Relaxed structures from a DFT study of C (Fd-3m); in hydrostatic tension

They can include metastable forms, forms that only their symmetry keeps from distorting, and reference structures, such as a clean host or a free molecule. Many lattices were held, and may come from another functional.

The crystal (C), relaxed in r2SCAN with its hydrostatic tensile strain held at 0.8%:
{"group": "Fd-3m", "origin": 2, "cell": {"a": 3.587}, "sites": [["C", "8b", 0.125, 0.125, 0.625]]}

The crystal (C), relaxed in r2SCAN with its hydrostatic tensile strain held at 2%:
{"group": "Fd-3m", "origin": 2, "cell": {"a": 3.63}, "sites": [["C", "8b", 0.125, 0.125, 0.625]]}

The crystal (C), relaxed in r2SCAN with its hydrostatic tensile strain held at 4%:
{"group": "Fd-3m", "origin": 2, "cell": {"a": 3.701}, "sites": [["C", "8b", 0.125, 0.125, 0.625]]}

The crystal (C), relaxed in r2SCAN with its hydrostatic tensile strain held at 6%:
{"group": "Fd-3m", "origin": 2, "cell": {"a": 3.772}, "sites": [["C", "8b", 0.125, 0.125, 0.625]]}

The crystal (C), relaxed in r2SCAN with its hydrostatic tensile strain held at 8%:
{"group": "Fd-3m", "origin": 2, "cell": {"a": 3.843}, "sites": [["C", "8b", 0.125, 0.125, 0.625]]}

The crystal (C), relaxed in r2SCAN with its hydrostatic tensile strain held at 10%:
{"group": "Fd-3m", "origin": 2, "cell": {"a": 3.914}, "sites": [["C", "8b", 0.125, 0.125, 0.625]]}

The crystal (C), relaxed in r2SCAN with its hydrostatic tensile strain held at 12%:
{"group": "Fd-3m", "origin": 2, "cell": {"a": 3.985}, "sites": [["C", "8b", 0.125, 0.125, 0.625]]}

The crystal (C), relaxed in r2SCAN with its hydrostatic tensile strain held at 14%:
{"group": "Fd-3m", "origin": 2, "cell": {"a": 4.057}, "sites": [["C", "8b", 0.125, 0.125, 0.625]]}

The crystal (C), relaxed in r2SCAN with its hydrostatic tensile strain held at 16%:
{"group": "Fd-3m", "origin": 2, "cell": {"a": 4.128}, "sites": [["C", "8b", 0.125, 0.125, 0.625]]}

The crystal (C), relaxed in r2SCAN with its hydrostatic tensile strain held at 18%:
{"group": "Fd-3m", "origin": 2, "cell": {"a": 4.199}, "sites": [["C", "8b", 0.125, 0.125, 0.625]]}

The crystal (C), relaxed in r2SCAN with its hydrostatic tensile strain held at 20%:
{"group": "Fd-3m", "origin": 2, "cell": {"a": 4.27}, "sites": [["C", "8b", 0.125, 0.125, 0.625]]}

The crystal (C), relaxed in r2SCAN with its hydrostatic tensile strain held at 22%:
{"group": "Fd-3m", "origin": 2, "cell": {"a": 4.341}, "sites": [["C", "8b", 0.125, 0.125, 0.625]]}

The crystal (C), relaxed in PBEsol with its hydrostatic tensile strain held at 0.8%:
{"group": "Fd-3m", "origin": 2, "cell": {"a": 3.583}, "sites": [["C", "8b", 0.125, 0.125, 0.625]]}

The crystal (C), relaxed in PBEsol with its hydrostatic tensile strain held at 2%:
{"group": "Fd-3m", "origin": 2, "cell": {"a": 3.625}, "sites": [["C", "8b", 0.125, 0.125, 0.625]]}

The crystal (C), relaxed in PBEsol with its hydrostatic tensile strain held at 4%:
{"group": "Fd-3m", "origin": 2, "cell": {"a": 3.697}, "sites": [["C", "8b", 0.125, 0.125, 0.625]]}

The crystal (C), relaxed in PBEsol with its hydrostatic tensile strain held at 6%:
{"group": "Fd-3m", "origin": 2, "cell": {"a": 3.768}, "sites": [["C", "8b", 0.125, 0.125, 0.625]]}

The crystal (C), relaxed in PBEsol with its hydrostatic tensile strain held at 8%:
{"group": "Fd-3m", "origin": 2, "cell": {"a": 3.839}, "sites": [["C", "8b", 0.125, 0.125, 0.625]]}

The crystal (C), relaxed in PBEsol with its hydrostatic tensile strain held at 10%:
{"group": "Fd-3m", "origin": 2, "cell": {"a": 3.91}, "sites": [["C", "8b", 0.125, 0.125, 0.625]]}

The crystal (C), relaxed in PBEsol with its hydrostatic tensile strain held at 12%:
{"group": "Fd-3m", "origin": 2, "cell": {"a": 3.981}, "sites": [["C", "8b", 0.125, 0.125, 0.625]]}

The crystal (C), relaxed in PBEsol with its hydrostatic tensile strain held at 14%:
{"group": "Fd-3m", "origin": 2, "cell": {"a": 4.052}, "sites": [["C", "8b", 0.125, 0.125, 0.625]]}

The crystal (C), relaxed in PBEsol with its hydrostatic tensile strain held at 16%:
{"group": "Fd-3m", "origin": 2, "cell": {"a": 4.123}, "sites": [["C", "8b", 0.125, 0.125, 0.625]]}

The crystal (C), relaxed in PBEsol with its hydrostatic tensile strain held at 18%:
{"group": "Fd-3m", "origin": 2, "cell": {"a": 4.194}, "sites": [["C", "8b", 0.125, 0.125, 0.625]]}

The crystal (C), relaxed in PBEsol with its hydrostatic tensile strain held at 20%:
{"group": "Fd-3m", "origin": 2, "cell": {"a": 4.265}, "sites": [["C", "8b", 0.125, 0.125, 0.625]]}

The crystal (C), relaxed in PBEsol with its hydrostatic tensile strain held at 22%:
{"group": "Fd-3m", "origin": 2, "cell": {"a": 4.336}, "sites": [["C", "8b", 0.125, 0.125, 0.625]]}

The crystal (C), relaxed in RPBE with its hydrostatic tensile strain held at 0.8%:
{"group": "Fd-3m", "origin": 2, "cell": {"a": 3.617}, "sites": [["C", "8b", 0.125, 0.125, 0.625]]}

The crystal (C), relaxed in RPBE with its hydrostatic tensile strain held at 2%:
{"group": "Fd-3m", "origin": 2, "cell": {"a": 3.66}, "sites": [["C", "8b", 0.125, 0.125, 0.625]]}

The crystal (C), relaxed in RPBE with its hydrostatic tensile strain held at 4%:
{"group": "Fd-3m", "origin": 2, "cell": {"a": 3.732}, "sites": [["C", "8b", 0.125, 0.125, 0.625]]}

The crystal (C), relaxed in RPBE with its hydrostatic tensile strain held at 6%:
{"group": "Fd-3m", "origin": 2, "cell": {"a": 3.803}, "sites": [["C", "8b", 0.125, 0.125, 0.625]]}

The crystal (C), relaxed in RPBE with its hydrostatic tensile strain held at 8%:
{"group": "Fd-3m", "origin": 2, "cell": {"a": 3.875}, "sites": [["C", "8b", 0.125, 0.125, 0.625]]}

The crystal (C), relaxed in RPBE with its hydrostatic tensile strain held at 10%:
{"group": "Fd-3m", "origin": 2, "cell": {"a": 3.947}, "sites": [["C", "8b", 0.125, 0.125, 0.625]]}

The crystal (C), relaxed in RPBE with its hydrostatic tensile strain held at 12%:
{"group": "Fd-3m", "origin": 2, "cell": {"a": 4.019}, "sites": [["C", "8b", 0.125, 0.125, 0.625]]}

The crystal (C), relaxed in RPBE with its hydrostatic tensile strain held at 14%:
{"group": "Fd-3m", "origin": 2, "cell": {"a": 4.09}, "sites": [["C", "8b", 0.125, 0.125, 0.625]]}

The crystal (C), relaxed in RPBE with its hydrostatic tensile strain held at 16%:
{"group": "Fd-3m", "origin": 2, "cell": {"a": 4.162}, "sites": [["C", "8b", 0.125, 0.125, 0.625]]}

The crystal (C), relaxed in RPBE with its hydrostatic tensile strain held at 18%:
{"group": "Fd-3m", "origin": 2, "cell": {"a": 4.234}, "sites": [["C", "8b", 0.125, 0.125, 0.625]]}

The crystal (C), relaxed in RPBE with its hydrostatic tensile strain held at 20%:
{"group": "Fd-3m", "origin": 2, "cell": {"a": 4.306}, "sites": [["C", "8b", 0.125, 0.125, 0.625]]}

The crystal (C), relaxed in RPBE with its hydrostatic tensile strain held at 22%:
{"group": "Fd-3m", "origin": 2, "cell": {"a": 4.378}, "sites": [["C", "8b", 0.125, 0.125, 0.625]]}
